Relaxed structures from a DFT study of HCl adsorbed on AlN(10-10), with one OH on each top Al and one H on each top N

They can include metastable forms and reference structures, such as a clean host or a free molecule. Learned potentials proposed many of the starting structures, and made any amorphous part.

A slab (Al48ClH25N48O12), relaxed in r2SCAN+rVV10 with the first 66 atoms held:
134
Lattice="10.556 0 0 -4.6852 8.7729 0 0 0 30" pbc="T T F"
H 3.759 1.331 5
H 6.495 2.793 5.001
H -1.322 4.256 5
H 1.415 5.717 5.001
H 4.154 7.18 5
H -3.665 8.642 5.001
O 1.744 0.235 5.521
O 4.482 1.697 5.521
O 7.219 3.159 5.521
O -0.599 4.622 5.521
O 2.139 6.083 5.521
O 4.877 7.546 5.521
H 8.129 1.276 6.295
H 0.311 2.738 6.295
H 3.049 4.2 6.295
H 5.787 5.662 6.295
H -2.032 7.125 6.295
H 0.706 8.587 6.295
Al 1.382 0.71 7.15
N 8.305 0.917 7.241
Al 4.12 2.172 7.15
N 0.487 2.38 7.241
Al 6.857 3.634 7.15
N 3.225 3.842 7.241
Al -0.961 5.096 7.15
N 5.963 5.304 7.241
Al 1.777 6.558 7.15
N -1.856 6.766 7.241
Al 4.515 8.021 7.15
N 0.882 8.228 7.241
Al 6.636 0.75 8.088
N 3.014 0.944 8.072
Al -1.182 2.212 8.088
N 5.751 2.406 8.072
Al 1.556 3.675 8.088
N 8.489 3.868 8.072
Al 4.293 5.137 8.088
N 0.671 5.33 8.072
Al -3.525 6.599 8.088
N 3.409 6.792 8.072
Al -0.787 8.061 8.088
N -4.409 8.254 8.072
N 6.924 0.212 9.869
Al 2.738 1.462 9.861
N -0.894 1.675 9.868
Al 5.475 2.924 9.861
N 1.844 3.137 9.868
Al -2.343 4.386 9.861
N 4.582 4.599 9.869
Al 0.395 5.848 9.861
N -3.237 6.061 9.869
Al 3.133 7.31 9.861
N -0.499 7.523 9.869
Al -4.685 8.772 9.861
Al 5.278 0.001 10.768
N 1.645 0.212 10.762
Al 8.015 1.463 10.768
N 4.383 1.675 10.762
Al 0.197 2.925 10.768
N 7.121 3.137 10.762
Al 2.935 4.387 10.768
N -0.697 4.599 10.762
Al 5.673 5.849 10.768
N 2.041 6.061 10.762
Al -2.145 7.311 10.768
N 4.778 7.523 10.762
Al 1.371 0.732 12.551
N 8.29 0.942 12.56
Al 4.107 2.193 12.554
N 0.477 2.405 12.554
Al 6.842 3.655 12.554
N 3.214 3.868 12.557
Al -0.973 5.119 12.552
N 5.947 5.329 12.557
Al 1.764 6.579 12.553
N -1.869 6.792 12.553
Al 4.5 8.041 12.552
N 0.872 8.255 12.559
Al -1.169 2.197 13.444
N 0.674 5.327 13.449
N -4.408 8.253 13.448
Al 6.644 0.729 13.467
N 3.013 0.945 13.454
N 5.752 2.403 13.458
Al 1.569 3.654 13.457
N -2.066 3.868 13.452
Al 4.303 5.116 13.464
Al -3.514 6.578 13.453
N 3.409 6.794 13.458
Al -0.778 8.043 13.454
Al 0 0.016 15.225
Al 2.734 1.482 15.24
N -0.886 1.674 15.229
Al 5.459 2.944 15.243
N 1.841 3.135 15.245
Al -2.356 4.417 15.232
Al 0.387 5.871 15.229
N 7.316 6.065 15.237
Al 3.122 7.321 15.242
N -0.499 7.519 15.226
N 6.93 0.21 15.274
N 4.574 4.599 15.251
N 1.663 0.184 16.079
Al 8.031 1.469 16.105
N 4.399 1.642 16.08
Al 0.209 2.913 16.143
N 7.139 3.117 16.071
N -0.681 4.575 16.073
N 2.053 6.035 16.086
N 4.793 7.509 16.078
Al 2.943 4.361 16.187
Al 5.685 5.826 16.166
Al -2.128 7.281 16.164
Al 0.584 8.738 16.186
H 1.48 0.504 17.035
H 4.252 1.972 17.044
H 6.918 3.389 17.042
H -0.889 4.928 17.016
H 1.846 6.382 17.032
H 4.641 7.78 17.053
O 8.499 1.118 17.827
O 0.285 2.296 17.781
O 3.04 3.747 17.795
O 5.816 5.304 17.794
O -1.933 6.694 17.779
O 0.716 8.063 17.773
H 9.366 1.548 18.087
H -1.187 7.073 18.262
H 0.942 2.662 18.384
H 3.763 4.007 18.377
H 6.53 5.594 18.368
H 7.699 1.418 18.477
H 0.945 8.693 18.477
Cl 6.178 1.988 19.111

A slab (Al48ClH25N48O12), relaxed in r2SCAN+rVV10 with the first 66 atoms held:
134
Lattice="10.556 0 0 -4.6852 8.7729 0 0 0 30" pbc="T T F"
H 3.759 1.331 5
H 6.495 2.793 5.001
H -1.322 4.256 5
H 1.415 5.717 5.001
H 4.154 7.18 5
H -3.665 8.642 5.001
O 1.744 0.235 5.521
O 4.482 1.697 5.521
O 7.219 3.159 5.521
O -0.599 4.622 5.521
O 2.139 6.083 5.521
O 4.877 7.546 5.521
H 8.129 1.276 6.295
H 0.311 2.738 6.295
H 3.049 4.2 6.295
H 5.787 5.662 6.295
H -2.032 7.125 6.295
H 0.706 8.587 6.295
Al 1.382 0.71 7.15
N 8.305 0.917 7.241
Al 4.12 2.172 7.15
N 0.487 2.38 7.241
Al 6.857 3.634 7.15
N 3.225 3.842 7.241
Al -0.961 5.096 7.15
N 5.963 5.304 7.241
Al 1.777 6.558 7.15
N -1.856 6.766 7.241
Al 4.515 8.021 7.15
N 0.882 8.228 7.241
Al 6.636 0.75 8.088
N 3.014 0.944 8.072
Al -1.182 2.212 8.088
N 5.751 2.406 8.072
Al 1.556 3.675 8.088
N 8.489 3.868 8.072
Al 4.293 5.137 8.088
N 0.671 5.33 8.072
Al -3.525 6.599 8.088
N 3.409 6.792 8.072
Al -0.787 8.061 8.088
N -4.409 8.254 8.072
N 6.924 0.212 9.869
Al 2.738 1.462 9.861
N -0.894 1.675 9.868
Al 5.475 2.924 9.861
N 1.844 3.137 9.868
Al -2.343 4.386 9.861
N 4.582 4.599 9.869
Al 0.395 5.848 9.861
N -3.237 6.061 9.869
Al 3.133 7.31 9.861
N -0.499 7.523 9.869
Al -4.685 8.772 9.861
Al 5.278 0.001 10.768
N 1.645 0.212 10.762
Al 8.015 1.463 10.768
N 4.383 1.675 10.762
Al 0.197 2.925 10.768
N 7.121 3.137 10.762
Al 2.935 4.387 10.768
N -0.697 4.599 10.762
Al 5.673 5.849 10.768
N 2.041 6.061 10.762
Al -2.145 7.311 10.768
N 4.778 7.523 10.762
Al 1.37 0.731 12.552
N 8.294 0.944 12.554
Al 4.105 2.192 12.553
N 0.476 2.406 12.557
Al 6.846 3.658 12.552
N 3.209 3.866 12.557
Al -0.974 5.118 12.555
N 5.95 5.33 12.552
Al 1.763 6.579 12.554
N -1.864 6.794 12.561
Al 4.501 8.043 12.551
N 0.866 8.252 12.562
Al 6.649 0.731 13.446
N 5.755 2.403 13.447
N 6.146 8.255 13.447
N 3.017 0.936 13.455
Al -1.171 2.195 13.455
Al 1.563 3.657 13.46
N -2.065 3.868 13.454
Al 4.304 5.119 13.452
N 0.669 5.335 13.458
Al 7.04 6.581 13.453
N 3.409 6.794 13.452
Al -0.776 8.035 13.474
Al -0.009 0.018 15.228
N 6.926 0.212 15.236
Al 2.719 1.483 15.23
N 9.657 1.669 15.241
Al 5.465 2.953 15.222
N 1.836 3.132 15.244
Al -2.353 4.418 15.237
N 4.584 4.6 15.229
N -3.239 6.067 15.228
Al 3.128 7.322 15.237
Al 0.396 5.855 15.25
N -0.49 7.52 15.295
Al 5.291 0.014 16.124
N 1.655 0.194 16.07
Al 8.026 1.454 16.142
N 4.396 1.655 16.069
N 7.134 3.115 16.074
N -0.685 4.571 16.078
N 2.072 6.028 16.077
N 4.797 7.498 16.077
Al 0.201 2.897 16.172
Al 2.955 4.35 16.16
Al 5.687 5.82 16.162
Al -2.16 7.287 16.194
H 1.464 0.522 17.025
H 4.19 2.03 17.006
H 6.925 3.47 17.016
H 4.618 7.812 17.036
H -0.799 4.877 17.053
H 1.86 6.205 17.073
O 3.183 3.706 17.744
O 8.087 0.84 17.783
O 0.28 2.285 17.788
O 5.892 5.252 17.78
O -2.157 6.816 17.839
O 1.041 8.537 17.866
H 6.635 0.133 18.096
H 6.61 5.683 18.265
H 8.731 1.221 18.391
H 0.815 2.761 18.43
H 3.745 4.169 18.372
H -1.388 6.628 18.399
H 0.871 7.636 18.374
Cl 0.616 5.968 18.975

A slab (Al48ClH25N48O12), relaxed in r2SCAN+rVV10 with the first 66 atoms held:
134
Lattice="10.556 0 0 -4.6852 8.7729 0 0 0 30" pbc="T T F"
H 3.759 1.331 5
H 6.495 2.793 5.001
H -1.322 4.256 5
H 1.415 5.717 5.001
H 4.154 7.18 5
H -3.665 8.642 5.001
O 1.744 0.235 5.521
O 4.482 1.697 5.521
O 7.219 3.159 5.521
O -0.599 4.622 5.521
O 2.139 6.083 5.521
O 4.877 7.546 5.521
H 8.129 1.276 6.295
H 0.311 2.738 6.295
H 3.049 4.2 6.295
H 5.787 5.662 6.295
H -2.032 7.125 6.295
H 0.706 8.587 6.295
Al 1.382 0.71 7.15
N 8.305 0.917 7.241
Al 4.12 2.172 7.15
N 0.487 2.38 7.241
Al 6.857 3.634 7.15
N 3.225 3.842 7.241
Al -0.961 5.096 7.15
N 5.963 5.304 7.241
Al 1.777 6.558 7.15
N -1.856 6.766 7.241
Al 4.515 8.021 7.15
N 0.882 8.228 7.241
Al 6.636 0.75 8.088
N 3.014 0.944 8.072
Al -1.182 2.212 8.088
N 5.751 2.406 8.072
Al 1.556 3.675 8.088
N 8.489 3.868 8.072
Al 4.293 5.137 8.088
N 0.671 5.33 8.072
Al -3.525 6.599 8.088
N 3.409 6.792 8.072
Al -0.787 8.061 8.088
N -4.409 8.254 8.072
N 6.924 0.212 9.869
Al 2.738 1.462 9.861
N -0.894 1.675 9.868
Al 5.475 2.924 9.861
N 1.844 3.137 9.868
Al -2.343 4.386 9.861
N 4.582 4.599 9.869
Al 0.395 5.848 9.861
N -3.237 6.061 9.869
Al 3.133 7.31 9.861
N -0.499 7.523 9.869
Al -4.685 8.772 9.861
Al 5.278 0.001 10.768
N 1.645 0.212 10.762
Al 8.015 1.463 10.768
N 4.383 1.675 10.762
Al 0.197 2.925 10.768
N 7.121 3.137 10.762
Al 2.935 4.387 10.768
N -0.697 4.599 10.762
Al 5.673 5.849 10.768
N 2.041 6.061 10.762
Al -2.145 7.311 10.768
N 4.778 7.523 10.762
Al 1.366 0.73 12.554
N 8.294 0.944 12.557
Al 4.107 2.195 12.552
N 0.471 2.404 12.557
Al 6.844 3.655 12.553
N 3.212 3.868 12.553
Al -0.975 5.117 12.553
N 5.953 5.331 12.56
Al 1.766 6.581 12.551
N -1.871 6.791 12.561
Al 4.502 8.042 12.554
N 0.872 8.255 12.554
N 5.755 2.403 13.45
N 0.672 5.329 13.448
Al -0.774 8.046 13.444
Al 6.65 0.731 13.457
N 3.014 0.944 13.452
Al 9.383 2.192 13.464
Al 1.566 3.654 13.453
N -2.067 3.87 13.458
Al 4.302 5.119 13.454
Al 7.039 6.578 13.467
N 3.408 6.794 13.454
N 6.148 8.252 13.458
Al 10.539 0.02 15.243
N 6.922 0.211 15.245
Al 2.724 1.493 15.232
Al 5.468 2.947 15.229
N 1.839 3.141 15.237
Al 8.202 4.397 15.242
N 4.581 4.595 15.227
Al 0.395 5.865 15.224
Al 3.129 7.331 15.24
N -0.49 7.523 15.229
N 9.655 1.675 15.251
N -3.231 6.06 15.275
N 1.663 0.194 16.071
N 4.399 1.651 16.074
N 7.134 3.111 16.086
N -0.683 4.586 16.078
N 2.059 6.032 16.079
Al -2.129 7.319 16.106
N 4.795 7.492 16.08
Al 0.604 8.762 16.143
Al 8.023 1.437 16.188
Al 0.209 2.903 16.167
Al 2.952 4.357 16.165
Al 5.664 5.815 16.186
H 1.442 0.465 17.041
H 4.191 2.004 17.017
H 6.927 3.458 17.032
H 1.875 6.353 17.035
H 4.647 7.822 17.043
H -0.834 4.858 17.053
O 8.121 0.822 17.796
O 0.338 2.38 17.794
O 3.147 3.768 17.779
O 5.793 5.141 17.774
O -1.658 6.973 17.828
O 0.68 8.147 17.781
H -0.788 7.402 18.084
H 3.892 4.148 18.262
H 8.845 1.081 18.377
H 1.05 2.668 18.37
H 1.338 8.512 18.384
H 6.021 5.772 18.478
H -2.457 7.275 18.478
Cl -3.98 7.845 19.108

A slab (Al48ClH25N48O12), relaxed in r2SCAN+rVV10 with the first 66 atoms held:
134
Lattice="10.556 0 0 -4.6852 8.7729 0 0 0 30" pbc="T T F"
H 3.759 1.331 5
H 6.495 2.793 5.001
H -1.322 4.256 5
H 1.415 5.717 5.001
H 4.154 7.18 5
H -3.665 8.642 5.001
O 1.744 0.235 5.521
O 4.482 1.697 5.521
O 7.219 3.159 5.521
O -0.599 4.622 5.521
O 2.139 6.083 5.521
O 4.877 7.546 5.521
H 8.129 1.276 6.295
H 0.311 2.738 6.295
H 3.049 4.2 6.295
H 5.787 5.662 6.295
H -2.032 7.125 6.295
H 0.706 8.587 6.295
Al 1.382 0.71 7.15
N 8.305 0.917 7.241
Al 4.12 2.172 7.15
N 0.487 2.38 7.241
Al 6.857 3.634 7.15
N 3.225 3.842 7.241
Al -0.961 5.096 7.15
N 5.963 5.304 7.241
Al 1.777 6.558 7.15
N -1.856 6.766 7.241
Al 4.515 8.021 7.15
N 0.882 8.228 7.241
Al 6.636 0.75 8.088
N 3.014 0.944 8.072
Al -1.182 2.212 8.088
N 5.751 2.406 8.072
Al 1.556 3.675 8.088
N 8.489 3.868 8.072
Al 4.293 5.137 8.088
N 0.671 5.33 8.072
Al -3.525 6.599 8.088
N 3.409 6.792 8.072
Al -0.787 8.061 8.088
N -4.409 8.254 8.072
N 6.924 0.212 9.869
Al 2.738 1.462 9.861
N -0.894 1.675 9.868
Al 5.475 2.924 9.861
N 1.844 3.137 9.868
Al -2.343 4.386 9.861
N 4.582 4.599 9.869
Al 0.395 5.848 9.861
N -3.237 6.061 9.869
Al 3.133 7.31 9.861
N -0.499 7.523 9.869
Al -4.685 8.772 9.861
Al 5.278 0.001 10.768
N 1.645 0.212 10.762
Al 8.015 1.463 10.768
N 4.383 1.675 10.762
Al 0.197 2.925 10.768
N 7.121 3.137 10.762
Al 2.935 4.387 10.768
N -0.697 4.599 10.762
Al 5.673 5.849 10.768
N 2.041 6.061 10.762
Al -2.145 7.311 10.768
N 4.778 7.523 10.762
Al 1.368 0.73 12.554
N 8.296 0.945 12.561
Al 4.106 2.194 12.551
N 0.471 2.403 12.562
Al 6.845 3.655 12.552
N 3.213 3.868 12.554
Al -0.975 5.116 12.553
N 5.951 5.33 12.557
Al 1.765 6.582 12.551
N -1.871 6.791 12.557
Al 4.501 8.042 12.554
N 0.87 8.255 12.552
N 5.75 2.407 13.447
Al 1.569 3.656 13.446
N 0.674 5.328 13.447
Al 6.645 0.733 13.453
N 3.014 0.946 13.453
Al 9.385 2.186 13.474
N 8.493 3.861 13.455
Al 4.304 5.119 13.455
Al 7.039 6.582 13.46
N 3.41 6.792 13.454
Al -0.776 8.044 13.452
N -4.411 8.259 13.458
Al 0.001 0.006 15.249
N 6.922 0.219 15.229
Al 2.732 1.474 15.238
Al 5.467 2.942 15.228
N 1.845 3.137 15.236
Al 8.194 4.408 15.23
N 4.575 4.593 15.241
Al 0.385 5.877 15.222
N 7.311 6.056 15.243
Al 3.123 7.343 15.237
N -0.496 7.525 15.23
N -0.885 1.671 15.294
N 1.677 0.179 16.077
N 4.402 1.65 16.078
Al 0.21 2.938 16.124
N 7.13 3.119 16.07
Al 2.945 4.379 16.142
N -0.684 4.579 16.069
N 2.054 6.04 16.074
N 4.791 7.495 16.077
Al 8.001 1.439 16.194
Al 5.676 5.822 16.172
Al -2.126 7.274 16.16
Al 0.607 8.745 16.162
H 4.223 1.964 17.036
H 6.941 3.447 17.025
H -0.891 4.954 17.006
H 1.845 6.395 17.016
H 1.463 0.356 17.072
H 4.678 7.802 17.052
O -1.895 6.63 17.743
O 8.008 0.975 17.841
O 3.001 3.765 17.784
O 5.755 5.211 17.788
O 0.815 8.178 17.781
O 0.644 2.688 17.866
H 1.553 3.057 18.093
H 1.532 8.61 18.266
H 8.777 0.781 18.399
H 0.475 1.786 18.374
H 3.639 4.148 18.397
H 6.287 5.691 18.431
H -1.335 7.094 18.372
Cl 0.222 0.118 18.974

A slab (Al48ClH25N48O12), relaxed in r2SCAN+rVV10 with the first 66 atoms held:
134
Lattice="10.556 0 0 -4.6852 8.7729 0 0 0 30" pbc="T T F"
H 3.759 1.331 5
H 6.495 2.793 5.001
H -1.322 4.256 5
H 1.415 5.717 5.001
H 4.154 7.18 5
H -3.665 8.642 5.001
O 1.744 0.235 5.521
O 4.482 1.697 5.521
O 7.219 3.159 5.521
O -0.599 4.622 5.521
O 2.139 6.083 5.521
O 4.877 7.546 5.521
H 8.129 1.276 6.295
H 0.311 2.738 6.295
H 3.049 4.2 6.295
H 5.787 5.662 6.295
H -2.032 7.125 6.295
H 0.706 8.587 6.295
Al 1.382 0.71 7.15
N 8.305 0.917 7.241
Al 4.12 2.172 7.15
N 0.487 2.38 7.241
Al 6.857 3.634 7.15
N 3.225 3.842 7.241
Al -0.961 5.096 7.15
N 5.963 5.304 7.241
Al 1.777 6.558 7.15
N -1.856 6.766 7.241
Al 4.515 8.021 7.15
N 0.882 8.228 7.241
Al 6.636 0.75 8.088
N 3.014 0.944 8.072
Al -1.182 2.212 8.088
N 5.751 2.406 8.072
Al 1.556 3.675 8.088
N 8.489 3.868 8.072
Al 4.293 5.137 8.088
N 0.671 5.33 8.072
Al -3.525 6.599 8.088
N 3.409 6.792 8.072
Al -0.787 8.061 8.088
N -4.409 8.254 8.072
N 6.924 0.212 9.869
Al 2.738 1.462 9.861
N -0.894 1.675 9.868
Al 5.475 2.924 9.861
N 1.844 3.137 9.868
Al -2.343 4.386 9.861
N 4.582 4.599 9.869
Al 0.395 5.848 9.861
N -3.237 6.061 9.869
Al 3.133 7.31 9.861
N -0.499 7.523 9.869
Al -4.685 8.772 9.861
Al 5.278 0.001 10.768
N 1.645 0.212 10.762
Al 8.015 1.463 10.768
N 4.383 1.675 10.762
Al 0.197 2.925 10.768
N 7.121 3.137 10.762
Al 2.935 4.387 10.768
N -0.697 4.599 10.762
Al 5.673 5.849 10.768
N 2.041 6.061 10.762
Al -2.145 7.311 10.768
N 4.778 7.523 10.762
Al 1.368 0.732 12.551
N 8.289 0.941 12.562
Al 4.107 2.193 12.552
N 0.476 2.406 12.554
Al 6.843 3.654 12.553
N 3.213 3.868 12.557
Al -0.972 5.12 12.552
N 5.947 5.329 12.557
Al 1.764 6.58 12.555
N -1.868 6.792 12.552
Al 4.501 8.041 12.554
N 0.873 8.256 12.561
N 3.013 0.945 13.447
Al -1.169 2.193 13.446
N -2.063 3.865 13.447
Al 6.647 0.724 13.474
N 5.755 2.398 13.455
Al 1.567 3.657 13.455
Al 4.301 5.119 13.46
N 0.673 5.33 13.454
Al -3.514 6.581 13.452
N 3.407 6.797 13.458
Al -0.778 8.043 13.453
N -4.409 8.256 13.453
Al -0.005 0.011 15.238
Al 2.729 1.48 15.228
N -0.892 1.675 15.236
Al 5.457 2.945 15.231
N 1.839 3.131 15.241
Al -2.353 4.415 15.223
N 4.574 4.594 15.244
Al 0.385 5.88 15.238
N -3.234 6.062 15.229
N -0.501 7.529 15.229
N 6.933 0.209 15.295
Al 3.134 7.317 15.25
N 1.664 0.187 16.077
Al 8.029 1.476 16.124
N 4.393 1.656 16.071
Al 0.209 2.916 16.142
N 7.134 3.117 16.069
N -0.683 4.577 16.075
N 2.054 6.033 16.078
N 4.81 7.49 16.078
Al 2.939 4.359 16.172
Al 5.693 5.812 16.16
Al -2.131 7.282 16.162
Al 0.578 8.748 16.194
H 1.484 0.503 17.036
H 4.202 1.984 17.025
H 6.927 3.491 17.006
H -0.893 4.933 17.017
H 1.94 6.34 17.053
H 4.598 7.667 17.073
O 5.922 5.169 17.743
O 0.271 2.302 17.783
O 3.019 3.747 17.787
O -1.926 6.714 17.781
O 0.58 8.273 17.838
O 8.464 1.227 17.866
H 9.371 1.597 18.096
H -1.209 7.144 18.266
H 8.295 0.325 18.376
H 0.913 2.683 18.393
H 3.556 4.223 18.43
H 6.486 5.63 18.37
H 1.348 8.089 18.4
Cl 3.351 7.435 18.978

A slab (Al48ClH25N48O12), relaxed in r2SCAN+rVV10 with the first 66 atoms held:
134
Lattice="10.556 0 0 -4.6852 8.7729 0 0 0 30" pbc="T T F"
H 3.759 1.331 5
H 6.495 2.793 5.001
H -1.322 4.256 5
H 1.415 5.717 5.001
H 4.154 7.18 5
H -3.665 8.642 5.001
O 1.744 0.235 5.521
O 4.482 1.697 5.521
O 7.219 3.159 5.521
O -0.599 4.622 5.521
O 2.139 6.083 5.521
O 4.877 7.546 5.521
H 8.129 1.276 6.295
H 0.311 2.738 6.295
H 3.049 4.2 6.295
H 5.787 5.662 6.295
H -2.032 7.125 6.295
H 0.706 8.587 6.295
Al 1.382 0.71 7.15
N 8.305 0.917 7.241
Al 4.12 2.172 7.15
N 0.487 2.38 7.241
Al 6.857 3.634 7.15
N 3.225 3.842 7.241
Al -0.961 5.096 7.15
N 5.963 5.304 7.241
Al 1.777 6.558 7.15
N -1.856 6.766 7.241
Al 4.515 8.021 7.15
N 0.882 8.228 7.241
Al 6.636 0.75 8.088
N 3.014 0.944 8.072
Al -1.182 2.212 8.088
N 5.751 2.406 8.072
Al 1.556 3.675 8.088
N 8.489 3.868 8.072
Al 4.293 5.137 8.088
N 0.671 5.33 8.072
Al -3.525 6.599 8.088
N 3.409 6.792 8.072
Al -0.787 8.061 8.088
N -4.409 8.254 8.072
N 6.924 0.212 9.869
Al 2.738 1.462 9.861
N -0.894 1.675 9.868
Al 5.475 2.924 9.861
N 1.844 3.137 9.868
Al -2.343 4.386 9.861
N 4.582 4.599 9.869
Al 0.395 5.848 9.861
N -3.237 6.061 9.869
Al 3.133 7.31 9.861
N -0.499 7.523 9.869
Al -4.685 8.772 9.861
Al 5.278 0.001 10.768
N 1.645 0.212 10.762
Al 8.015 1.463 10.768
N 4.383 1.675 10.762
Al 0.197 2.925 10.768
N 7.121 3.137 10.762
Al 2.935 4.387 10.768
N -0.697 4.599 10.762
Al 5.673 5.849 10.768
N 2.041 6.061 10.762
Al -2.145 7.311 10.768
N 4.778 7.523 10.762
Al 1.369 0.733 12.551
N 8.289 0.942 12.557
Al 4.107 2.193 12.553
N 0.474 2.406 12.553
Al 6.843 3.655 12.553
N 3.215 3.869 12.559
Al -0.972 5.119 12.551
N 5.947 5.329 12.561
Al 1.764 6.58 12.554
N -1.866 6.792 12.554
Al 4.499 8.041 12.554
N 0.871 8.255 12.557
N 3.017 0.941 13.45
N -2.065 3.867 13.448
Al -3.512 6.584 13.443
Al 6.645 0.73 13.464
Al -1.171 2.192 13.453
N 5.751 2.409 13.458
Al 1.564 3.657 13.454
Al 4.301 5.116 13.467
N 0.67 5.332 13.454
N 3.41 6.79 13.458
Al -0.773 8.041 13.457
N -4.409 8.255 13.451
Al -0.014 0.031 15.231
Al 2.73 1.485 15.229
N -0.898 1.68 15.236
Al 5.464 2.936 15.242
N 1.843 3.134 15.226
Al -2.343 4.403 15.224
Al 0.391 5.87 15.24
N -3.229 6.061 15.229
Al 3.115 7.331 15.243
N -0.501 7.523 15.246
N 6.917 0.213 15.251
N 4.587 4.598 15.275
N 1.661 0.189 16.073
N 4.395 1.65 16.086
N 7.135 3.124 16.078
N -0.679 4.571 16.079
Al 5.688 5.858 16.105
N 2.056 6.03 16.08
Al -2.134 7.301 16.143
N 4.795 7.506 16.07
Al 8.028 1.44 16.166
Al 0.214 2.895 16.164
Al 2.926 4.352 16.186
Al 0.6 8.749 16.188
H 1.453 0.542 17.016
H 4.189 1.996 17.032
H -0.863 4.89 17.035
H 1.91 6.359 17.044
H 4.575 7.777 17.041
H 6.986 3.392 17.053
O 8.16 0.922 17.794
O 0.409 2.309 17.779
O 3.055 3.679 17.774
O 6.154 5.518 17.83
O -2.06 6.687 17.782
O 0.697 8.138 17.797
H 7.022 5.947 18.087
H 1.155 2.689 18.261
H 8.873 1.212 18.369
H -1.402 7.053 18.384
H 1.422 8.396 18.378
H 3.285 4.31 18.477
H 5.354 5.818 18.48
Cl 3.83 6.384 19.113
